Relaxed structures from a DFT study of these cases:
- a 2-atom Mo cluster on α-cristobalite SiO2(101) with 2.4 OSiMe3 and 2.4 OH per nm²
- a single Mo adatom on α-cristobalite SiO2(101) with 2.4 OSiMe3 and 2.4 OH per nm²
- a 3-atom Mo cluster on α-cristobalite SiO2(101) with 2.4 OSiMe3 and 2.4 OH per nm²
- a 4-atom Mo cluster on α-cristobalite SiO2(101) with 2.4 OSiMe3 and 2.4 OH per nm²
- a 5-atom Mo cluster on α-cristobalite SiO2(101) with 2.4 OSiMe3 and 2.4 OH per nm²
- a 6-atom Mo cluster on α-cristobalite SiO2(101) with 2.4 OSiMe3 and 2.4 OH per nm²

They can include metastable forms and reference structures, such as a clean host or a free molecule. Learned potentials proposed many of the starting structures, and made any amorphous part.

A slab (C12H48Mo2O64Si36), relaxed in r2SCAN+rVV10 with the first 40 atoms held:
162
Lattice="12.8567 0 0 -2.0524 12.6918 0 0 0 30.6" pbc="T T F"
H 7.08 2.814 2
H 3.353 5.987 2
H -0.375 9.16 2
H 8.755 12.333 2
H 1.73 0.184 2.474
H 10.859 3.357 2.474
H 7.132 6.53 2.474
H 3.405 9.703 2.474
O 5.86 1.102 3.332
O 2.133 4.275 3.332
O 11.262 7.448 3.332
O 7.535 10.621 3.332
Si 6.589 2.542 3.355
Si 2.862 5.715 3.355
Si -0.866 8.888 3.355
Si 8.264 12.061 3.355
Si 2.254 0.294 3.843
O 9.266 0.518 3.774
Si 11.383 3.467 3.843
O 5.539 3.691 3.774
Si 7.656 6.64 3.843
O 1.812 6.864 3.774
Si 3.929 9.813 3.843
O 10.942 10.037 3.774
O 0 2.816 3.898
O 9.129 5.989 3.898
O 5.402 9.162 3.898
O 1.675 12.335 3.898
Si 5.232 0.017 4.345
O 2.383 1.84 4.29
Si 1.505 3.19 4.345
O 11.512 5.013 4.29
Si 10.634 6.363 4.345
O 7.785 8.186 4.29
Si 6.907 9.536 4.345
O 4.058 11.358 4.29
O 7.806 2.577 4.414
O 4.078 5.75 4.414
O 0.351 8.923 4.414
O 9.48 12.096 4.414
Si 9.104 1.723 4.835
Si 5.377 4.893 4.844
Si 1.648 8.066 4.839
O 10.411 2.671 4.864
O 6.681 5.848 4.864
O 2.953 9.019 4.867
Si 10.779 11.235 4.854
O -0.773 12.189 4.866
O 5.247 0.629 5.839
O 1.548 3.8 5.845
O 10.681 7.003 5.83
O 6.919 10.168 5.84
O 8.884 1.128 6.312
O 5.189 4.296 6.328
O 1.433 7.469 6.32
O 10.6 10.633 6.345
O 9.624 5.07 7.213
O 5.842 8.255 7.244
Si 4.84 0.229 7.345
O 0.534 1.883 7.308
Si 10.261 6.553 7.323
Si 6.494 9.731 7.336
O 2.14 11.434 7.341
Si 1.152 3.374 7.354
O 11.12 0.6 7.625
Si 9.621 1.173 7.743
O 7.391 3.775 7.722
O 3.636 6.902 7.677
Si 5.884 4.341 7.786
Si 2.143 7.499 7.766
O -0.117 10.093 7.837
Si -1.632 10.671 7.837
O 3.75 1.257 7.925
O 0.033 4.386 7.934
O 9.15 7.566 7.912
O 5.398 10.742 7.97
O 6.147 0.288 8.284
Si 12.565 0.896 8.292
O 9.699 2.679 8.33
O 2.43 3.464 8.332
Si 8.888 4.074 8.255
O 11.542 6.591 8.3
Si 5.107 7.23 8.259
O 2.232 9.017 8.334
O 7.77 9.761 8.315
Si 1.389 10.394 8.315
O 5.952 5.858 8.356
O -1.564 12.179 8.415
O 8.766 0.239 8.733
O 5.023 3.421 8.779
O 1.275 6.599 8.772
O 10.335 9.751 8.819
Si 5.332 12.106 8.845
Si 3.657 2.56 8.882
Si -0.076 5.712 8.856
Si 8.983 8.857 8.88
O 12.446 1.489 9.792
O 8.928 4.69 9.753
O 5.064 7.83 9.765
O 1.28 10.993 9.845
H 12.088 2.371 9.925
H 4.714 8.716 9.898
H 8.376 5.453 9.951
H 2.066 11.321 10.3
O 3.441 2.115 10.405
H 7.711 2.181 10.421
O -0.285 5.295 10.391
O 8.679 8.372 10.37
O 5.088 11.791 10.404
H -0.164 8.284 10.544
H 3.293 5.205 10.793
H 10.961 8.001 10.787
H 6.032 1.935 10.908
H 6.691 6.141 11.105
H 9.908 0.426 11.222
C 7.068 1.839 11.235
H 4.887 4.587 11.242
H 6.352 9.947 11.225
C -0.918 7.929 11.256
H 0.769 3.443 11.495
Mo -0.505 11.115 11.516
C 3.845 4.659 11.564
Si 7.51 0.092 11.716
Si 3.173 2.94 11.834
Si -0.451 6.204 11.785
Si 7.95 8.137 11.847
C 7.35 6.376 11.945
H 8.143 5.631 12.01
C 9.337 0.052 12.075
H 1.033 1.806 12.117
H 7.228 2.527 12.07
H 1.912 6.857 12.105
H -0.899 8.601 12.125
C 6.485 9.267 12.065
C 1.356 2.849 12.197
H 10.222 5.15 12.212
H 5.567 8.688 12.177
H 7.67 11.757 12.326
H 3.822 5.26 12.475
C 1.143 6.384 12.719
C 11.142 5.281 12.784
H 6.74 6.269 12.848
H 9.554 0.712 12.921
H 3.368 12.114 12.85
H 11.532 4.284 13.008
H 6.61 9.873 12.964
H 5.174 2.196 13.139
H 1.536 5.445 13.103
H 9.626 9.493 13.072
C 4.429 12.138 13.119
C 4.091 2.124 13.228
H 1.135 3.191 13.211
H 10 7.777 13.214
C 9.185 8.498 13.185
H 3.824 1.062 13.299
H 4.721 11.122 13.389
Mo -0.045 11.626 13.403
H 0.955 7.047 13.57
H 10.903 5.765 13.733
H 6.577 0.073 14.009
H 3.797 2.595 14.171
H 8.679 8.467 14.155

A slab (C12H48Mo2O64Si36), relaxed in r2SCAN+rVV10 with the first 40 atoms held:
162
Lattice="12.8567 0 0 -2.0524 12.6918 0 0 0 30.6" pbc="T T F"
H 7.08 2.814 2
H 3.353 5.987 2
H -0.375 9.16 2
H 8.755 12.333 2
H 1.73 0.184 2.474
H 10.859 3.357 2.474
H 7.132 6.53 2.474
H 3.405 9.703 2.474
O 5.86 1.102 3.332
O 2.133 4.275 3.332
O 11.262 7.448 3.332
O 7.535 10.621 3.332
Si 6.589 2.542 3.355
Si 2.862 5.715 3.355
Si -0.866 8.888 3.355
Si 8.264 12.061 3.355
Si 2.254 0.294 3.843
O 9.266 0.518 3.774
Si 11.383 3.467 3.843
O 5.539 3.691 3.774
Si 7.656 6.64 3.843
O 1.812 6.864 3.774
Si 3.929 9.813 3.843
O 10.942 10.037 3.774
O 0 2.816 3.898
O 9.129 5.989 3.898
O 5.402 9.162 3.898
O 1.675 12.335 3.898
Si 5.232 0.017 4.345
O 2.383 1.84 4.29
Si 1.505 3.19 4.345
O 11.512 5.013 4.29
Si 10.634 6.363 4.345
O 7.785 8.186 4.29
Si 6.907 9.536 4.345
O 4.058 11.358 4.29
O 7.806 2.577 4.414
O 4.078 5.75 4.414
O 0.351 8.923 4.414
O 9.48 12.096 4.414
Si 9.104 1.723 4.833
Si 5.377 4.892 4.848
Si 1.648 8.068 4.84
O 10.412 2.67 4.867
O 6.682 5.846 4.865
O 2.956 9.016 4.866
Si 10.778 11.233 4.852
O -0.777 12.194 4.867
O 5.254 0.63 5.839
O 1.536 3.812 5.843
O 10.674 7.004 5.828
O 6.938 10.156 5.845
O 8.88 1.125 6.309
O 5.191 4.298 6.336
O 1.431 7.473 6.321
O 10.593 10.623 6.337
O 9.599 5.081 7.218
O 5.83 8.257 7.249
Si 4.817 0.221 7.341
O 0.487 1.923 7.304
Si 10.234 6.567 7.318
Si 6.489 9.73 7.339
O 2.091 11.444 7.296
Si 1.13 3.409 7.352
O 11.095 0.588 7.653
Si 9.595 1.177 7.749
O 3.621 6.909 7.69
O 7.376 3.773 7.758
Si 5.869 4.348 7.803
Si 2.135 7.532 7.771
O -0.115 10.079 7.82
Si -1.623 10.65 7.823
O 3.734 1.279 7.895
O 0.016 4.42 7.945
O 9.118 7.583 7.888
O 5.392 10.762 7.928
Si 12.564 0.878 8.247
O 6.114 0.281 8.299
O 9.701 2.686 8.321
O 2.402 3.473 8.338
Si 8.88 4.078 8.267
O 11.51 6.62 8.301
Si 5.092 7.24 8.271
O 2.244 9.046 8.33
Si 1.384 10.42 8.338
O 5.938 5.867 8.367
O 7.743 9.76 8.353
O -1.548 12.182 8.359
O 8.729 0.264 8.743
O 4.991 3.44 8.798
O 1.253 6.638 8.776
O 10.323 9.755 8.803
Si 5.305 12.098 8.84
Si 3.634 2.562 8.872
Si -0.099 5.757 8.855
Si 8.978 8.859 8.882
O 12.479 1.445 9.792
O 8.947 4.675 9.772
O 5.046 7.844 9.777
O 1.434 10.996 9.848
H 12.155 2.345 9.929
H 4.625 8.699 9.915
H 8.439 5.465 9.978
H 0.733 11.572 10.192
O 3.387 2.088 10.382
O -0.316 5.359 10.397
O 8.722 8.338 10.372
O 5.116 11.733 10.393
H 7.541 2.164 10.544
H -0.125 8.473 10.575
H 11.032 8.117 10.917
H 5.872 1.766 10.952
H 3.816 5.081 11.114
H 6.709 6.095 11.101
H 9.758 0.607 11.248
H 6.401 9.9 11.22
C 6.898 1.736 11.319
C -0.813 8.04 11.307
H 0.888 3.592 11.425
H 5.226 4.158 11.628
H 2.127 6.869 11.63
Si 7.438 0.002 11.732
Mo 10.464 12.526 11.71
Si -0.272 6.319 11.766
Si 7.992 8.09 11.844
Si 3.21 2.786 11.884
C 4.182 4.376 11.864
C 7.376 6.334 11.934
H 8.164 5.582 12
C 9.277 0.085 12.083
C 6.555 9.247 12.078
H 0.948 1.997 12.227
H 6.97 2.391 12.191
C 1.391 3.004 12.193
H -0.75 8.665 12.21
H 5.63 8.69 12.238
H 7.691 11.794 12.195
C 1.461 6.504 12.416
Mo -1.014 11.252 12.465
H 10.452 5.395 12.599
H 4.157 4.881 12.832
H 1.884 5.589 12.821
H 6.771 6.237 12.841
H 3.365 11.833 12.828
H 9.471 0.658 12.994
C 11.472 5.463 12.984
H 6.725 9.877 12.953
H 3.402 0.637 13.056
H 9.601 9.434 13.138
C 4.414 11.93 13.116
H 4.926 1.534 13.198
C 3.842 1.631 13.19
H 1.204 3.463 13.166
H 11.826 4.444 13.155
H 1.456 7.255 13.211
H 10.064 7.724 13.194
C 9.218 8.407 13.203
H 4.787 10.933 13.35
H 11.441 5.973 13.949
H 4.459 12.532 14.027
H 3.527 1.992 14.173
H 8.711 8.304 14.167

A slab (C12H48Mo2O64Si36), relaxed in r2SCAN+rVV10 with the first 40 atoms held:
162
Lattice="12.8567 0 0 -2.0524 12.6918 0 0 0 30.6" pbc="T T F"
H 7.08 2.814 2
H 3.353 5.987 2
H -0.375 9.16 2
H 8.755 12.333 2
H 1.73 0.184 2.474
H 10.859 3.357 2.474
H 7.132 6.53 2.474
H 3.405 9.703 2.474
O 5.86 1.102 3.332
O 2.133 4.275 3.332
O 11.262 7.448 3.332
O 7.535 10.621 3.332
Si 6.589 2.542 3.355
Si 2.862 5.715 3.355
Si -0.866 8.888 3.355
Si 8.264 12.061 3.355
Si 2.254 0.294 3.843
O 9.266 0.518 3.774
Si 11.383 3.467 3.843
O 5.539 3.691 3.774
Si 7.656 6.64 3.843
O 1.812 6.864 3.774
Si 3.929 9.813 3.843
O 10.942 10.037 3.774
O 0 2.816 3.898
O 9.129 5.989 3.898
O 5.402 9.162 3.898
O 1.675 12.335 3.898
Si 5.232 0.017 4.345
O 2.383 1.84 4.29
Si 1.505 3.19 4.345
O 11.512 5.013 4.29
Si 10.634 6.363 4.345
O 7.785 8.186 4.29
Si 6.907 9.536 4.345
O 4.058 11.358 4.29
O 7.806 2.577 4.414
O 4.078 5.75 4.414
O 0.351 8.923 4.414
O 9.48 12.096 4.414
Si 9.107 1.723 4.839
Si 5.376 4.893 4.844
Si 1.649 8.069 4.837
O 10.412 2.674 4.864
O 6.681 5.844 4.865
O 2.956 9.017 4.865
Si 10.779 11.233 4.851
O -0.776 12.192 4.866
O 5.243 0.629 5.844
O 1.53 3.816 5.845
O 10.671 6.996 5.832
O 6.925 10.16 5.84
O 8.932 1.124 6.322
O 5.169 4.291 6.325
O 1.428 7.473 6.315
O 10.598 10.616 6.333
O 0.513 1.874 7.247
O 9.638 5.048 7.231
O 5.907 8.199 7.238
O 2.122 11.377 7.234
Si 4.831 0.163 7.337
Si 1.146 3.362 7.347
Si 10.272 6.535 7.327
Si 6.515 9.694 7.332
O 3.657 6.912 7.621
O 7.385 3.767 7.681
O 11.12 0.614 7.766
Si 9.601 1.164 7.787
Si 5.872 4.309 7.778
Si 2.158 7.487 7.751
O -0.097 10.033 7.795
Si -1.6 10.622 7.812
O 9.167 7.54 7.938
O 3.73 1.17 7.958
O 0.033 4.328 8.011
O 5.395 10.677 7.96
Si 5.117 7.209 8.248
O 6.131 0.207 8.284
Si 12.624 0.87 8.264
O 2.438 3.403 8.311
Si 8.862 4.071 8.265
O 11.575 6.57 8.271
O 7.795 9.752 8.302
Si 1.407 10.379 8.289
O -1.495 12.156 8.341
O 9.652 2.666 8.384
O 5.916 5.812 8.384
O 2.226 8.986 8.366
O 8.737 0.195 8.725
O 1.321 6.535 8.734
O 5.032 3.341 8.752
O 10.349 9.743 8.804
Si 3.66 2.501 8.871
Si -0.057 5.702 8.869
Si 9.001 8.85 8.883
Si 5.318 12.032 8.85
O 5.034 7.826 9.743
O 1.457 11.17 9.709
O -0.091 1.407 9.806
O 8.848 4.703 9.755
H 8.423 5.556 9.89
H 4.707 8.724 9.857
H 12.394 2.248 10.092
H -0.247 8.428 10.174
O 3.404 2.105 10.421
O -0.264 5.4 10.435
O 8.675 8.367 10.368
O 5.128 11.68 10.403
H 7.853 2.051 10.495
H 1.189 10.773 10.572
H 3.826 5.206 10.693
H 6.131 1.849 10.835
H 11.013 8.078 10.818
Mo -0.329 12.649 10.93
C -0.787 8.116 11.073
C 7.133 1.723 11.249
H 5.313 4.392 11.19
H 9.916 0.006 11.344
H 2.256 7.074 11.319
H 6.315 9.864 11.432
H 1.035 3.799 11.486
C 4.286 4.615 11.488
H 7.043 6.019 11.636
Si -0.127 6.502 11.699
Si 5.424 12.647 11.743
Si 3.375 3.029 11.843
H -0.651 8.918 11.809
Si 8.118 8.216 11.927
H 7.24 2.402 12.099
H 8.738 5.782 12.095
H 5.661 8.353 12.06
C 1.646 6.798 12.182
C 6.479 9.067 12.157
C 7.224 12.535 12.216
C 1.583 3.262 12.262
C 7.857 6.403 12.258
H 1.118 2.279 12.414
H 4.328 5.244 12.38
H 2.117 5.949 12.674
H 9.683 9.954 12.724
H 7.502 11.579 12.659
Mo -0.604 11.682 12.661
H 3.245 12.059 12.734
H 9.518 0.624 12.944
H 10.711 5.672 12.866
H 1.664 7.642 12.879
H 5.263 2.004 13.113
C 11.764 5.801 13.12
C 9.38 8.96 13.072
C 4.287 12.009 13.063
C 4.189 2.127 13.24
H 1.477 3.813 13.201
H 10.282 8.355 13.157
H 6.428 9.508 13.155
H 7.547 6.268 13.298
H 4.514 10.963 13.282
H 3.737 1.141 13.38
H -0.701 4.825 13.415
H -1.035 6.461 13.99
H 4.374 12.575 13.993
H 8.959 9.075 14.075
H 4.022 2.703 14.156

A slab (C12H48Mo2O64Si36), relaxed in r2SCAN+rVV10 with the first 40 atoms held:
162
Lattice="12.8567 0 0 -2.0524 12.6918 0 0 0 30.6" pbc="T T F"
H 7.08 2.814 2
H 3.353 5.987 2
H -0.375 9.16 2
H 8.755 12.333 2
H 1.73 0.184 2.474
H 10.859 3.357 2.474
H 7.132 6.53 2.474
H 3.405 9.703 2.474
O 5.86 1.102 3.332
O 2.133 4.275 3.332
O 11.262 7.448 3.332
O 7.535 10.621 3.332
Si 6.589 2.542 3.355
Si 2.862 5.715 3.355
Si -0.866 8.888 3.355
Si 8.264 12.061 3.355
Si 2.254 0.294 3.843
O 9.266 0.518 3.774
Si 11.383 3.467 3.843
O 5.539 3.691 3.774
Si 7.656 6.64 3.843
O 1.812 6.864 3.774
Si 3.929 9.813 3.843
O 10.942 10.037 3.774
O 0 2.816 3.898
O 9.129 5.989 3.898
O 5.402 9.162 3.898
O 1.675 12.335 3.898
Si 5.232 0.017 4.345
O 2.383 1.84 4.29
Si 1.505 3.19 4.345
O 11.512 5.013 4.29
Si 10.634 6.363 4.345
O 7.785 8.186 4.29
Si 6.907 9.536 4.345
O 4.058 11.358 4.29
O 7.806 2.577 4.414
O 4.078 5.75 4.414
O 0.351 8.923 4.414
O 9.48 12.096 4.414
Si 9.103 1.724 4.831
Si 5.377 4.892 4.848
Si 1.648 8.067 4.842
O 10.413 2.669 4.867
O 6.682 5.846 4.865
O 2.956 9.015 4.866
Si 10.779 11.235 4.851
O -0.777 12.194 4.869
O 5.255 0.621 5.841
O 1.544 3.806 5.845
O 10.684 7.005 5.827
O 6.934 10.158 5.846
O 8.874 1.127 6.306
O 5.19 4.301 6.337
O 1.425 7.472 6.321
O 10.593 10.632 6.34
O 9.606 5.081 7.206
Si 4.827 0.223 7.349
O 0.52 1.914 7.326
Si 10.245 6.563 7.316
O 5.824 8.263 7.251
Si 6.485 9.734 7.341
O 2.112 11.441 7.329
Si 1.148 3.409 7.357
O 11.104 0.612 7.621
Si 9.598 1.185 7.74
O 7.38 3.786 7.749
O 3.616 6.911 7.685
Si 5.872 4.356 7.802
Si 2.128 7.529 7.772
O -0.117 10.093 7.83
Si -1.626 10.649 7.825
O 3.746 1.292 7.885
O 0.022 4.412 7.935
O 9.13 7.585 7.881
O 5.393 10.765 7.94
O 6.132 0.297 8.297
Si 12.556 0.894 8.253
O 9.698 2.691 8.318
O 2.419 3.483 8.342
Si 8.883 4.085 8.261
O 11.516 6.608 8.305
Si 5.084 7.245 8.271
O 2.232 9.04 8.335
O 7.746 9.758 8.348
O 5.939 5.877 8.363
Si 1.383 10.425 8.364
O -1.587 12.172 8.406
O 8.751 0.256 8.734
O 5.005 3.448 8.803
O 1.254 6.627 8.777
O 10.317 9.762 8.816
Si 5.316 12.108 8.843
Si 3.65 2.567 8.873
Si -0.094 5.74 8.859
Si 8.974 8.851 8.88
O 12.455 1.407 9.81
O 8.954 4.691 9.761
O 5.033 7.847 9.777
H 4.564 8.675 9.922
O 1.425 11.032 9.854
H 12.249 2.323 10.03
H 8.417 5.46 9.977
H 0.62 11.279 10.348
O 3.409 2.088 10.38
O -0.302 5.317 10.393
O 8.718 8.331 10.368
O 5.137 11.768 10.402
H 7.652 2.217 10.518
H -0.14 8.394 10.582
H 11.018 8.021 10.881
H 6.003 1.817 10.999
H 6.665 6.112 11.03
H 3.802 5.073 11.146
H 9.897 0.795 11.235
H 6.329 9.817 11.169
Mo 10.632 12.022 11.244
C 7.046 1.786 11.319
C -0.84 7.97 11.309
H 0.927 3.59 11.454
Si 7.592 0.046 11.704
H 5.223 4.164 11.656
H 2.103 6.82 11.707
H 7.836 11.767 11.676
Si -0.297 6.259 11.78
Si 7.978 8.072 11.835
C 9.459 0.055 11.911
Si 3.227 2.762 11.89
C 4.175 4.366 11.891
C 7.31 6.333 11.885
H 8.082 5.565 11.972
C 6.592 9.284 12.082
H 0.946 1.955 12.162
H 7.156 2.439 12.189
C 1.406 2.95 12.197
H -0.829 8.636 12.177
H 5.692 8.776 12.436
H 10.423 5.286 12.546
C 1.42 6.442 12.473
Mo -0.942 11.599 12.738
H 6.676 6.241 12.771
H 6.878 10.023 12.832
H 9.757 0.31 12.931
H 4.14 4.862 12.863
H 1.838 5.525 12.88
H 3.557 0.581 12.986
C 11.433 5.361 12.956
H 3.591 11.927 12.954
H 11.801 4.344 13.11
H 9.663 9.31 13.136
C 3.915 1.601 13.165
H 5.003 1.582 13.181
H 1.208 3.364 13.188
H 10.005 7.576 13.206
C 9.207 8.316 13.204
C 4.653 12.039 13.178
H 1.391 7.186 13.275
H 5.039 11.059 13.456
H 11.374 5.847 13.932
H 6.798 0.006 14.044
H 3.568 1.895 14.16
H 8.682 8.249 14.162

A slab (C12H48Mo2O64Si36), relaxed in r2SCAN+rVV10 with the first 40 atoms held:
162
Lattice="12.8567 0 0 -2.0524 12.6918 0 0 0 30.6" pbc="T T F"
H 7.08 2.814 2
H 3.353 5.987 2
H -0.375 9.16 2
H 8.755 12.333 2
H 1.73 0.184 2.474
H 10.859 3.357 2.474
H 7.132 6.53 2.474
H 3.405 9.703 2.474
O 5.86 1.102 3.332
O 2.133 4.275 3.332
O 11.262 7.448 3.332
O 7.535 10.621 3.332
Si 6.589 2.542 3.355
Si 2.862 5.715 3.355
Si -0.866 8.888 3.355
Si 8.264 12.061 3.355
Si 2.254 0.294 3.843
O 9.266 0.518 3.774
Si 11.383 3.467 3.843
O 5.539 3.691 3.774
Si 7.656 6.64 3.843
O 1.812 6.864 3.774
Si 3.929 9.813 3.843
O 10.942 10.037 3.774
O 0 2.816 3.898
O 9.129 5.989 3.898
O 5.402 9.162 3.898
O 1.675 12.335 3.898
Si 5.232 0.017 4.345
O 2.383 1.84 4.29
Si 1.505 3.19 4.345
O 11.512 5.013 4.29
Si 10.634 6.363 4.345
O 7.785 8.186 4.29
Si 6.907 9.536 4.345
O 4.058 11.358 4.29
O 7.806 2.577 4.414
O 4.078 5.75 4.414
O 0.351 8.923 4.414
O 9.48 12.096 4.414
Si 9.107 1.721 4.833
Si 1.651 8.078 4.846
Si 10.769 11.231 4.848
O 10.409 2.675 4.866
Si 5.377 4.89 4.851
O 6.679 5.846 4.867
O 2.963 9.017 4.865
O -0.776 12.181 4.867
O 1.529 3.823 5.836
O 10.671 6.995 5.836
O 6.988 10.173 5.824
O 5.259 0.569 5.866
O 8.909 1.103 6.303
O 5.18 4.303 6.344
O 10.495 10.605 6.308
O 1.446 7.587 6.37
O 9.396 5.195 7.216
O 5.744 8.365 7.225
O 0.394 1.962 7.266
Si 1.032 3.442 7.327
Si 10.13 6.632 7.314
Si 6.457 9.819 7.298
Si 4.747 0.263 7.37
O 1.956 11.515 7.416
O -0.214 10.017 7.679
O 5.374 10.939 7.729
O 11.054 0.596 7.795
Si 9.585 1.244 7.76
O 3.718 1.427 7.788
Si 5.795 4.402 7.838
O -0.074 4.505 7.834
O 9.076 7.747 7.811
Si -1.688 10.682 7.775
O 7.279 3.778 7.89
O 3.539 7.066 7.874
Si 2.031 7.635 7.869
O 9.696 2.787 8.204
O -1.512 12.222 8.221
Si 12.562 0.906 8.285
Si 8.804 4.129 8.28
O 5.891 5.955 8.303
Si 5.072 7.334 8.267
O 6.003 0.309 8.398
O 2.266 3.517 8.365
O 11.346 6.601 8.377
O 7.643 9.845 8.385
Si 1.154 10.503 8.401
O 2.091 9.136 8.553
O 8.626 0.434 8.765
Si 3.536 2.634 8.846
Si -0.211 5.757 8.845
O 1.103 6.702 8.777
O 10.244 9.887 8.836
Si 5.283 12.171 8.775
O 4.845 3.589 8.852
Si 8.917 8.963 8.87
O 12.485 1.501 9.788
O 8.826 4.728 9.786
O 5.045 8.033 9.753
O 0.817 11.166 9.816
H 0.442 1.62 10.284
O 3.268 2.041 10.304
H 9.663 4.737 10.258
O 8.614 8.41 10.34
O 5.239 11.544 10.28
O -0.368 5.299 10.384
H 5.79 7.928 10.358
Mo 3.657 9.986 10.367
H -0.176 8.403 10.533
H 1.068 10.728 10.687
H 7.893 1.955 10.856
H 10.045 0.114 10.993
H 11.081 7.86 11.02
H 6.209 1.49 11.093
H 2.358 6.681 11.101
C -0.736 7.929 11.342
C 7.212 1.421 11.522
H 7.844 11.159 11.597
H 0.957 3.399 11.685
H 4.145 4.581 11.717
Si -0.019 6.259 11.724
C 7.538 12.192 11.773
Si 5.677 12.333 11.781
Si 3.194 2.301 11.937
H 8.153 5.742 11.941
C 1.815 6.373 11.996
Si 8.437 8.187 11.972
H 6.136 9.26 12.007
H 1.276 9.957 12.015
H 9.867 6.155 12.053
H 5.378 3.417 12.186
H 6.043 7.495 12.204
H -0.667 8.604 12.194
H 10.063 10.056 12.232
C 4.34 3.712 12.348
H 2.222 5.424 12.346
Mo 3.052 10.311 12.279
H 0.811 1.764 12.356
C 1.416 2.676 12.364
C 8.869 6.431 12.392
C 6.639 8.386 12.432
H 4.685 0.409 12.476
H 7.202 1.948 12.48
H 0.935 12.616 12.524
H 7.956 12.498 12.735
C 3.685 0.726 12.784
H 2.012 7.129 12.763
C 9.487 9.419 12.906
H 11.388 4.631 12.952
C 4.789 11.493 13.127
C -0.784 5.437 13.222
H 1.341 3.083 13.375
H 4.236 4.026 13.39
H 8.842 6.292 13.476
H 6.569 8.504 13.517
H 8.87 10.067 13.531
H 10.197 8.906 13.557
H 5.443 10.823 13.695
H 11.518 6.153 13.831
H 4.374 12.223 13.832
H 3.687 0.834 13.872
H -0.004 5.006 13.852

A slab (C12H48Mo2O64Si36), relaxed in PBEsol with the first 40 atoms held:
162
Lattice="12.8567 0 0 -2.0524 12.6918 0 0 0 30.6" pbc="T T F"
H 7.08 2.814 2
H 3.353 5.987 2
H -0.375 9.16 2
H 8.755 12.333 2
H 1.73 0.184 2.474
H 10.859 3.357 2.474
H 7.132 6.53 2.474
H 3.405 9.703 2.474
O 5.86 1.102 3.332
O 2.133 4.275 3.332
O 11.262 7.448 3.332
O 7.535 10.621 3.332
Si 6.589 2.542 3.355
Si 2.862 5.715 3.355
Si -0.866 8.888 3.355
Si 8.264 12.061 3.355
Si 2.254 0.294 3.843
O 9.266 0.518 3.774
Si 11.383 3.467 3.843
O 5.539 3.691 3.774
Si 7.656 6.64 3.843
O 1.812 6.864 3.774
Si 3.929 9.813 3.843
O 10.942 10.037 3.774
O 0 2.816 3.898
O 9.129 5.989 3.898
O 5.402 9.162 3.898
O 1.675 12.335 3.898
Si 5.232 0.017 4.345
O 2.383 1.84 4.29
Si 1.505 3.19 4.345
O 11.512 5.013 4.29
Si 10.634 6.363 4.345
O 7.785 8.186 4.29
Si 6.907 9.536 4.345
O 4.058 11.358 4.29
O 7.806 2.577 4.414
O 4.078 5.75 4.414
O 0.351 8.923 4.414
O 9.48 12.096 4.414
Si 9.106 1.721 4.845
O 10.418 2.671 4.884
Si 5.38 4.891 4.859
O 6.688 5.847 4.881
Si 1.651 8.067 4.851
O 2.962 9.018 4.882
Si 10.781 11.232 4.864
O -0.772 12.196 4.883
O 10.679 6.999 5.84
O 5.256 0.609 5.86
O 1.53 3.813 5.854
O 6.947 10.158 5.854
O 8.879 1.121 6.329
O 1.422 7.477 6.339
O 5.189 4.3 6.357
O 10.595 10.622 6.356
O 0.504 1.92 7.338
O 9.608 5.082 7.255
Si 10.25 6.57 7.343
O 5.835 8.268 7.272
Si 4.836 0.228 7.384
Si 1.142 3.414 7.378
Si 6.505 9.739 7.36
O 2.111 11.447 7.385
O 11.108 0.576 7.666
O 3.631 6.9 7.684
Si 9.608 1.182 7.77
O 7.383 3.766 7.772
Si 5.878 4.363 7.827
Si 2.144 7.534 7.789
O -0.102 10.065 7.842
Si -1.61 10.652 7.846
O 3.762 1.306 7.932
O 9.128 7.588 7.917
O 0.015 4.407 7.996
O 5.409 10.78 7.954
O 6.142 0.308 8.346
Si 12.575 0.873 8.279
O 9.73 2.692 8.348
Si 8.884 4.078 8.305
O 11.53 6.63 8.33
Si 5.092 7.249 8.296
O 2.422 3.499 8.36
O 5.965 5.885 8.396
O 2.265 9.042 8.374
O 7.759 9.773 8.384
Si 1.383 10.415 8.414
O -1.52 12.185 8.392
O 8.757 0.282 8.803
O 1.278 6.629 8.809
O 10.342 9.762 8.847
Si 3.651 2.588 8.92
O 5.01 3.475 8.857
Si -0.085 5.758 8.904
Si 8.993 8.863 8.92
Si 5.329 12.108 8.887
O 12.451 1.474 9.826
O 8.936 4.636 9.83
O 5.013 7.845 9.811
H 12.164 2.405 9.9
H 4.56 8.698 9.922
O 1.409 10.96 9.936
H 8.417 5.427 10.058
O 3.396 2.127 10.437
O 8.742 8.343 10.419
H 0.614 11.349 10.375
O 5.147 11.715 10.445
O -0.299 5.372 10.458
H -0.085 8.476 10.536
H 7.616 2.196 10.827
H 11.075 8.13 10.965
H 5.922 1.721 11.108
H 9.759 0.431 11.215
H 6.815 6.025 11.294
C -0.745 8.08 11.326
H 6.435 9.911 11.38
C 6.939 1.682 11.528
H 0.923 3.654 11.533
H 3.981 5.019 11.488
H 2.216 6.87 11.595
Mo 12.154 0.14 11.756
Si -0.198 6.371 11.816
Si 5.427 12.618 11.83
Si 8.063 8.094 11.924
Si 3.204 2.696 11.998
H 5.322 3.967 12.001
H 8.387 5.59 12.068
C 7.55 6.305 12.069
C 7.287 12.681 12.143
C 4.266 4.219 12.189
H 5.643 8.54 12.183
H -0.647 8.771 12.187
C 6.555 9.157 12.172
H 0.901 2.005 12.278
C 1.392 3.006 12.288
Mo -1.526 11.462 12.309
H 7.74 11.691 12.331
C 1.562 6.519 12.409
H 6.944 2.255 12.469
H 10.54 5.468 12.753
H 1.972 5.58 12.802
H 3.42 11.726 12.945
H 3.15 0.435 12.954
H 9.553 0.66 12.994
H 7.031 6.184 13.036
C 11.581 5.558 13.1
H 6.633 9.68 13.139
H 4.782 1.143 13.178
C 3.706 1.362 13.189
H 4.192 4.626 13.211
H 1.6 7.273 13.213
H 10.204 7.877 13.218
C 9.305 8.508 13.245
H 9.625 9.571 13.157
C 4.487 11.797 13.206
H 1.218 3.438 13.287
H 11.954 4.543 13.314
H 4.858 10.778 13.386
H 11.582 6.125 14.044
H 4.573 12.368 14.144
H 3.426 1.661 14.212
H 8.83 8.388 14.234
